Relaxed structures from a DFT study of the aqueous cleavage of the Si-O bond of Si(CH3)2F-OSiH3 (a cluster model of a low-k organosilicate) by acid hydrolysis with H3O⁺; 3 further explicit waters

They can include metastable forms and fragments. Learned potentials proposed many of the starting structures.

The reactants' complex (2 C, 1 F, 18 H, 5 O and 2 Si atoms, charge +1, singlet), relaxed in B3LYP-D4 in a continuum of water:
28
pbc="F F F"
C -0.384 -3.217 0.682
Si -0.018 -1.517 0.074
C 0.725 -1.372 -1.602
F 1.041 -0.85 1.142
O -1.355 -0.548 0.168
Si -2.662 -0.306 1.172
O 3.055 1.591 -1.017
O 0.822 2.652 -0.269
O -1.098 1.644 -1.635
O 0.414 1.745 2.102
H 0.531 -3.831 0.686
H -0.79 -3.194 1.706
H -1.124 -3.705 0.026
H 0.905 -0.318 -1.863
H 0.049 -1.806 -2.356
H 1.683 -1.914 -1.643
H -2.253 -0.507 2.581
H -3.734 -1.263 0.817
H -3.122 1.083 0.957
H 3.506 2.09 -1.718
H -1.307 0.843 -1.111
H 2.93 0.7 -1.383
H 0.671 2.328 0.692
H 1.692 2.234 -0.598
H -1.902 2.188 -1.606
H 0.05 2.283 -0.839
H 0.966 2.151 2.79
H 0.708 0.817 2.044

The products' complex (2 C, 1 F, 18 H, 5 O and 2 Si atoms, charge +1, singlet), relaxed in B3LYP-D4 in a continuum of water:
28
pbc="F F F"
C 2.098 2.499 0.11
Si 0.519 1.649 -0.315
C -0.87 2.694 -0.921
F 0.878 0.585 -1.526
O -1.869 -1.197 0.615
Si -3.133 -1.163 -0.471
O -0.048 0.731 0.937
O 1.583 -1.059 2.227
O 1.263 -2.196 -1.592
O 0.241 -2.703 0.675
H 2.501 3.031 -0.767
H 2.853 1.775 0.457
H 1.93 3.235 0.913
H -0.574 3.247 -1.827
H -1.75 2.077 -1.161
H -1.16 3.425 -0.149
H -3.679 -2.537 -0.498
H -4.167 -0.2 -0.024
H -2.65 -0.772 -1.818
H 0.59 0.181 1.455
H 0.806 -2.167 1.319
H 1.488 -1.156 3.189
H 2.538 -0.999 2.062
H 1.146 -1.231 -1.694
H 0.779 -2.596 -2.333
H -1.315 -0.379 0.746
H -0.655 -2.225 0.654
H 0.656 -2.548 -0.265

An intermediate (2 C, 1 F, 18 H, 5 O and 2 Si atoms, charge +1, singlet), relaxed in B3LYP-D4 in a continuum of water:
28
pbc="F F F"
C -1.78 0.41 -0.441
Si 0.01 0.164 -0.028
C 1.364 -0.176 -1.249
F 0.371 -0.083 1.558
O -0.348 -1.866 0.048
Si -0.145 -2.899 1.36
O -1.092 -2.917 -2.199
O 2.857 2.63 0.643
O 0.392 1.959 0.144
O -1.164 3.39 1.664
H -2.005 1.448 -0.724
H -2.398 0.141 0.431
H -2.073 -0.254 -1.268
H 0.991 -0.823 -2.058
H 1.77 0.745 -1.69
H 2.183 -0.717 -0.748
H 1.264 -2.866 1.805
H -1.047 -2.489 2.456
H -0.501 -4.252 0.878
H -1.939 -2.545 -2.496
H -0.461 -2.683 -2.899
H -0.644 -2.272 -0.835
H 3.365 2.781 -0.171
H 3.333 1.918 1.102
H 1.352 2.22 0.335
H -0.213 2.516 0.737
H -1.46 2.887 2.44
H -1.982 3.634 1.201
